Relaxed structures from a DFT study of SiHCl3 adsorbed on bare α-quartz SiO2(0001), closed by siloxane bridges

They can include metastable forms and reference structures, such as a clean host or a free molecule. Learned potentials proposed many of the starting structures, and made any amorphous part.

A slab (Cl3H15O77Si36), relaxed in r2SCAN+rVV10 with the first 56 atoms held:
131
Lattice="12.8783 0 0 -6.4392 11.153 0 0 0 29" pbc="T T F"
O 4.898 0.035 5
H 0.004 0.703 5.009
O 0.299 1.628 5
H 8.283 2.296 5.009
O 8.578 3.221 5
H 3.683 3.89 5.009
O 3.978 4.815 5
H -0.916 5.483 5.009
O -0.621 6.408 5
H 7.363 7.076 5.009
O 7.658 8.001 5
H 2.764 8.669 5.009
O 3.058 9.595 5
H -1.836 10.263 5.009
H 6.634 0.006 5.192
H 2.035 1.599 5.192
H 10.314 3.192 5.192
H 5.714 4.786 5.192
H 1.115 6.379 5.192
H -3.485 7.972 5.192
H 4.794 9.565 5.192
O 7.541 0.274 5.441
O 2.942 1.867 5.441
O -1.658 3.46 5.441
O 6.621 5.053 5.441
O 2.022 6.647 5.441
O -2.578 8.24 5.441
O 5.701 9.833 5.441
Si 4.106 0.968 6.098
Si -0.493 2.562 6.098
Si 7.786 4.155 6.098
Si 3.187 5.748 6.098
Si -1.413 7.341 6.098
Si 6.866 8.935 6.098
Si 2.267 10.528 6.098
O 9.677 0.513 6.697
O 5.077 2.107 6.697
O 0.478 3.7 6.697
O 8.757 5.293 6.697
O 4.157 6.887 6.697
O -0.442 8.48 6.697
O -5.042 10.073 6.697
O -0.869 1.538 7.291
O 7.41 3.131 7.291
O 2.81 4.724 7.291
O -1.789 6.317 7.291
O 6.49 7.911 7.291
O 1.891 9.504 7.291
O -2.709 11.097 7.291
Si 10.744 0.739 7.89
Si 6.144 2.333 7.89
Si 1.545 3.926 7.89
Si -3.054 5.519 7.89
Si 5.224 7.113 7.89
Si 0.625 8.706 7.89
Si -3.974 10.299 7.89
O 6.545 0.882 8.459
O 1.949 2.475 8.456
O 10.224 4.067 8.459
O 5.622 5.661 8.457
O 1.022 7.253 8.457
O -3.57 8.848 8.456
O 4.708 10.44 8.456
O 10.154 1.574 9.134
O 5.547 3.167 9.131
O 0.949 4.759 9.132
O -3.645 6.355 9.133
O 4.631 7.948 9.133
O 0.036 9.542 9.134
O -4.563 11.135 9.134
Si 1.865 1.482 9.717
Si 10.143 3.074 9.72
Si 5.539 4.666 9.717
Si 0.938 6.258 9.717
Si -3.654 7.856 9.718
Si 4.622 9.448 9.718
Si 0.023 11.042 9.72
O 7.705 0.244 10.691
O 0.552 1.592 10.664
O 3.108 1.836 10.69
O 8.832 3.178 10.672
O -1.492 3.43 10.691
O 4.23 4.774 10.671
O 6.786 5.012 10.684
O -0.372 6.364 10.67
O 2.185 6.607 10.685
O 7.911 7.969 10.665
O -2.41 8.207 10.69
O 3.309 9.561 10.665
O 5.865 9.796 10.69
O -1.289 11.146 10.67
Si 7.833 0.318 12.306
Si 0.51 1.432 12.288
Si 3.234 1.913 12.305
Si 8.79 3.025 12.297
Si -1.364 3.503 12.306
Si 4.193 4.623 12.297
Si 6.918 5.095 12.298
Si -0.411 6.212 12.294
Si 2.314 6.69 12.299
Si 7.871 7.806 12.289
Si -2.285 8.284 12.305
Si 3.269 9.403 12.29
Si 5.994 9.874 12.305
Si -1.331 10.993 12.295
O 8.865 1.473 12.712
O 4.265 3.071 12.71
O -0.334 4.66 12.71
O 7.958 6.249 12.682
O 3.345 7.849 12.691
O -1.254 9.441 12.709
O -5.848 11.032 12.694
O 3.763 0.497 12.857
O 6.379 0.597 12.937
O -0.836 2.085 12.854
O 1.779 2.19 12.934
O 7.444 3.681 12.858
O 10.061 3.781 12.939
O 2.847 5.28 12.86
O 5.466 5.38 12.933
O -1.756 6.869 12.859
O 0.861 6.97 12.933
O 6.521 8.454 12.854
O -3.739 8.566 12.933
O 1.922 10.054 12.856
O 4.541 10.157 12.934
Cl 4.512 7.582 15.779
Cl 7.774 6.993 15.939
Cl 6.652 10.115 15.949
Si 6.273 8.215 16.558
H 6.201 8.185 18.022

A slab (Cl3H15O77Si36), relaxed in r2SCAN+rVV10 with the first 56 atoms held:
131
Lattice="12.8783 0 0 -6.4392 11.153 0 0 0 29" pbc="T T F"
O 4.898 0.035 5
H 0.004 0.703 5.009
O 0.299 1.628 5
H 8.283 2.296 5.009
O 8.578 3.221 5
H 3.683 3.89 5.009
O 3.978 4.815 5
H -0.916 5.483 5.009
O -0.621 6.408 5
H 7.363 7.076 5.009
O 7.658 8.001 5
H 2.764 8.669 5.009
O 3.058 9.595 5
H -1.836 10.263 5.009
H 6.634 0.006 5.192
H 2.035 1.599 5.192
H 10.314 3.192 5.192
H 5.714 4.786 5.192
H 1.115 6.379 5.192
H -3.485 7.972 5.192
H 4.794 9.565 5.192
O 7.541 0.274 5.441
O 2.942 1.867 5.441
O -1.658 3.46 5.441
O 6.621 5.053 5.441
O 2.022 6.647 5.441
O -2.578 8.24 5.441
O 5.701 9.833 5.441
Si 4.106 0.968 6.098
Si -0.493 2.562 6.098
Si 7.786 4.155 6.098
Si 3.187 5.748 6.098
Si -1.413 7.341 6.098
Si 6.866 8.935 6.098
Si 2.267 10.528 6.098
O 9.677 0.513 6.697
O 5.077 2.107 6.697
O 0.478 3.7 6.697
O 8.757 5.293 6.697
O 4.157 6.887 6.697
O -0.442 8.48 6.697
O -5.042 10.073 6.697
O -0.869 1.538 7.291
O 7.41 3.131 7.291
O 2.81 4.724 7.291
O -1.789 6.317 7.291
O 6.49 7.911 7.291
O 1.891 9.504 7.291
O -2.709 11.097 7.291
Si 10.744 0.739 7.89
Si 6.144 2.333 7.89
Si 1.545 3.926 7.89
Si -3.054 5.519 7.89
Si 5.224 7.113 7.89
Si 0.625 8.706 7.89
Si -3.974 10.299 7.89
O 6.55 0.881 8.454
O 1.946 2.474 8.457
O 10.226 4.067 8.458
O 5.622 5.66 8.457
O 1.025 7.255 8.46
O -3.575 8.846 8.454
O 4.703 10.439 8.456
O 10.155 1.574 9.134
O 5.553 3.167 9.134
O 0.955 4.761 9.134
O -3.652 6.352 9.131
O 4.633 7.947 9.134
O 0.033 9.543 9.132
O -4.563 11.134 9.135
Si 1.864 1.482 9.719
Si 10.143 3.075 9.719
Si 5.541 4.667 9.719
Si 0.944 6.261 9.721
Si -3.66 7.852 9.715
Si 4.62 9.447 9.718
Si 0.024 11.044 9.716
O 5.149 0.009 10.661
O 7.707 0.24 10.689
O 0.551 1.588 10.668
O 3.105 1.838 10.692
O 8.83 3.18 10.668
O -1.492 3.429 10.691
O 4.231 4.77 10.671
O 6.786 5.022 10.687
O -0.367 6.365 10.672
O 2.188 6.614 10.691
O 7.908 7.963 10.666
O -2.414 8.198 10.682
O 3.309 9.552 10.669
O 5.865 9.804 10.686
Si 7.833 0.318 12.304
Si 0.508 1.435 12.293
Si 3.234 1.909 12.307
Si 8.788 3.026 12.294
Si -1.367 3.505 12.306
Si 4.19 4.618 12.296
Si 6.915 5.099 12.302
Si -0.41 6.212 12.298
Si 2.315 6.69 12.307
Si 7.87 7.807 12.291
Si -2.279 8.283 12.295
Si 3.267 9.399 12.294
Si 5.991 9.878 12.3
Si -1.329 10.995 12.284
O 8.864 1.475 12.707
O 4.265 3.066 12.712
O -0.335 4.66 12.711
O 7.95 6.255 12.699
O 3.345 7.848 12.709
O -1.24 9.439 12.674
O -5.856 11.035 12.705
O 3.761 0.489 12.854
O 6.378 0.6 12.932
O -0.838 2.088 12.856
O 1.78 2.185 12.94
O 7.441 3.683 12.854
O 10.058 3.785 12.936
O 2.844 5.274 12.858
O 5.462 5.378 12.934
O -1.758 6.869 12.856
O 0.861 6.97 12.938
O 6.525 8.465 12.853
O -3.735 8.573 12.923
O 1.921 10.055 12.857
O 4.539 10.157 12.934
H -4.601 10.329 15.051
Cl -2.077 9.242 15.916
Cl 7.901 7.632 16.002
Si -4.089 9.458 16.111
Cl -4.494 10.288 17.92

A slab (Cl3H15O77Si36), relaxed in r2SCAN+rVV10 with the first 56 atoms held:
131
Lattice="12.8783 0 0 -6.4392 11.153 0 0 0 29" pbc="T T F"
O 4.898 0.035 5
H 0.004 0.703 5.009
O 0.299 1.628 5
H 8.283 2.296 5.009
O 8.578 3.221 5
H 3.683 3.89 5.009
O 3.978 4.815 5
H -0.916 5.483 5.009
O -0.621 6.408 5
H 7.363 7.076 5.009
O 7.658 8.001 5
H 2.764 8.669 5.009
O 3.058 9.595 5
H -1.836 10.263 5.009
H 6.634 0.006 5.192
H 2.035 1.599 5.192
H 10.314 3.192 5.192
H 5.714 4.786 5.192
H 1.115 6.379 5.192
H -3.485 7.972 5.192
H 4.794 9.565 5.192
O 7.541 0.274 5.441
O 2.942 1.867 5.441
O -1.658 3.46 5.441
O 6.621 5.053 5.441
O 2.022 6.647 5.441
O -2.578 8.24 5.441
O 5.701 9.833 5.441
Si 4.106 0.968 6.098
Si -0.493 2.562 6.098
Si 7.786 4.155 6.098
Si 3.187 5.748 6.098
Si -1.413 7.341 6.098
Si 6.866 8.935 6.098
Si 2.267 10.528 6.098
O 9.677 0.513 6.697
O 5.077 2.107 6.697
O 0.478 3.7 6.697
O 8.757 5.293 6.697
O 4.157 6.887 6.697
O -0.442 8.48 6.697
O -5.042 10.073 6.697
O -0.869 1.538 7.291
O 7.41 3.131 7.291
O 2.81 4.724 7.291
O -1.789 6.317 7.291
O 6.49 7.911 7.291
O 1.891 9.504 7.291
O -2.709 11.097 7.291
Si 10.744 0.739 7.89
Si 6.144 2.333 7.89
Si 1.545 3.926 7.89
Si -3.054 5.519 7.89
Si 5.224 7.113 7.89
Si 0.625 8.706 7.89
Si -3.974 10.299 7.89
O 6.543 0.881 8.459
O 1.943 2.473 8.456
O 10.223 4.066 8.458
O 5.63 5.661 8.454
O 1.026 7.253 8.455
O -3.573 8.847 8.457
O 4.706 10.44 8.457
O 10.151 1.573 9.133
O 5.553 3.17 9.133
O 0.955 4.761 9.134
O -3.643 6.355 9.134
O 4.635 7.947 9.135
O 0.036 9.541 9.134
O -4.573 11.132 9.13
Si 1.857 1.478 9.716
Si 10.138 3.073 9.718
Si 5.544 4.67 9.716
Si 0.942 6.261 9.717
Si -3.657 7.855 9.719
Si 4.624 9.448 9.719
Si 0.023 11.041 9.721
O 7.706 0.242 10.691
O 0.548 1.588 10.669
O 3.104 1.824 10.684
O 8.827 3.179 10.669
O -1.495 3.425 10.688
O 4.229 4.787 10.66
O 6.786 5.021 10.69
O -0.373 6.368 10.663
O 2.183 6.616 10.69
O 7.909 7.959 10.668
O -2.414 8.211 10.69
O 3.311 9.554 10.668
O 5.867 9.805 10.69
O -1.288 11.144 10.672
Si 7.833 0.316 12.306
Si 0.512 1.436 12.294
Si 3.237 1.909 12.297
Si 8.785 3.025 12.294
Si -1.369 3.503 12.302
Si 4.19 4.62 12.284
Si 6.911 5.098 12.305
Si -0.416 6.215 12.287
Si 2.312 6.69 12.305
Si 7.866 7.807 12.294
Si -2.289 8.286 12.305
Si 3.269 9.398 12.293
Si 5.993 9.88 12.305
Si -1.33 10.992 12.297
O 8.864 1.474 12.709
O 4.279 3.064 12.674
O -0.338 4.663 12.701
O 7.942 6.255 12.708
O 3.347 7.845 12.702
O -1.256 9.44 12.711
O -5.854 11.038 12.709
O 2.838 5.266 12.848
O 3.762 0.496 12.857
O 6.38 0.596 12.938
O -0.832 2.094 12.861
O 1.785 2.197 12.931
O 7.439 3.682 12.857
O 10.057 3.783 12.934
O 5.456 5.38 12.932
O -1.761 6.868 12.853
O 0.856 6.966 12.933
O 6.52 8.464 12.855
O -3.742 8.565 12.935
O 1.922 10.052 12.855
O 4.539 10.158 12.934
H 1.056 4.437 15.014
Cl 3.657 3.589 15.913
Cl 2.539 6.707 15.992
Si 1.997 4.75 16.091
Cl 1.117 4.389 17.884

A slab (Cl3H15O77Si36), relaxed in r2SCAN+rVV10 with the first 56 atoms held:
131
Lattice="12.8783 0 0 -6.4392 11.153 0 0 0 29" pbc="T T F"
O 4.898 0.035 5
H 0.004 0.703 5.009
O 0.299 1.628 5
H 8.283 2.296 5.009
O 8.578 3.221 5
H 3.683 3.89 5.009
O 3.978 4.815 5
H -0.916 5.483 5.009
O -0.621 6.408 5
H 7.363 7.076 5.009
O 7.658 8.001 5
H 2.764 8.669 5.009
O 3.058 9.595 5
H -1.836 10.263 5.009
H 6.634 0.006 5.192
H 2.035 1.599 5.192
H 10.314 3.192 5.192
H 5.714 4.786 5.192
H 1.115 6.379 5.192
H -3.485 7.972 5.192
H 4.794 9.565 5.192
O 7.541 0.274 5.441
O 2.942 1.867 5.441
O -1.658 3.46 5.441
O 6.621 5.053 5.441
O 2.022 6.647 5.441
O -2.578 8.24 5.441
O 5.701 9.833 5.441
Si 4.106 0.968 6.098
Si -0.493 2.562 6.098
Si 7.786 4.155 6.098
Si 3.187 5.748 6.098
Si -1.413 7.341 6.098
Si 6.866 8.935 6.098
Si 2.267 10.528 6.098
O 9.677 0.513 6.697
O 5.077 2.107 6.697
O 0.478 3.7 6.697
O 8.757 5.293 6.697
O 4.157 6.887 6.697
O -0.442 8.48 6.697
O -5.042 10.073 6.697
O -0.869 1.538 7.291
O 7.41 3.131 7.291
O 2.81 4.724 7.291
O -1.789 6.317 7.291
O 6.49 7.911 7.291
O 1.891 9.504 7.291
O -2.709 11.097 7.291
Si 10.744 0.739 7.89
Si 6.144 2.333 7.89
Si 1.545 3.926 7.89
Si -3.054 5.519 7.89
Si 5.224 7.113 7.89
Si 0.625 8.706 7.89
Si -3.974 10.299 7.89
O 6.544 0.882 8.46
O 1.943 2.473 8.455
O 10.223 4.066 8.456
O 5.631 5.661 8.453
O 1.026 7.254 8.457
O -3.572 8.848 8.458
O 4.704 10.44 8.458
O 10.153 1.574 9.133
O 5.552 3.17 9.132
O 0.956 4.761 9.135
O -3.643 6.355 9.134
O 4.634 7.947 9.134
O 0.036 9.541 9.134
O -4.572 11.132 9.13
Si 1.859 1.479 9.715
Si 10.139 3.074 9.718
Si 5.544 4.671 9.715
Si 0.944 6.262 9.719
Si -3.655 7.855 9.72
Si 4.623 9.447 9.72
Si 0.024 11.041 9.721
O 7.708 0.241 10.691
O 0.549 1.589 10.667
O 3.106 1.825 10.681
O 8.829 3.179 10.669
O -1.494 3.43 10.686
O 4.23 4.79 10.66
O 6.787 5.02 10.688
O -0.369 6.369 10.668
O 2.185 6.618 10.692
O 7.911 7.96 10.669
O -2.412 8.209 10.691
O 3.312 9.55 10.671
O 5.867 9.802 10.689
O -1.287 11.145 10.673
Si 7.835 0.316 12.307
Si 0.512 1.434 12.292
Si 3.242 1.91 12.294
Si 8.787 3.025 12.294
Si -1.367 3.504 12.3
Si 4.192 4.622 12.284
Si 6.914 5.098 12.304
Si -0.412 6.215 12.293
Si 2.315 6.689 12.307
Si 7.868 7.806 12.294
Si -2.287 8.285 12.306
Si 3.271 9.398 12.297
Si 5.996 9.879 12.304
Si -1.329 10.992 12.298
O 8.865 1.474 12.709
O 4.281 3.066 12.672
O -0.336 4.662 12.705
O 7.945 6.255 12.706
O 3.345 7.846 12.712
O -1.254 9.44 12.711
O -5.848 11.036 12.702
O 3.763 0.496 12.856
O 6.381 0.596 12.938
O -0.833 2.092 12.854
O 1.786 2.201 12.923
O 7.441 3.682 12.856
O 10.059 3.784 12.934
O 2.842 5.269 12.853
O 5.459 5.38 12.931
O -1.758 6.868 12.856
O 0.861 6.965 12.94
O 6.522 8.463 12.855
O -3.74 8.565 12.936
O 1.924 10.053 12.858
O 4.542 10.158 12.935
H 0.985 4.007 15.028
Cl 3.488 2.883 15.912
Cl 0.554 1.334 16.021
Si 1.479 3.143 16.102
Cl 1.091 4.008 17.897
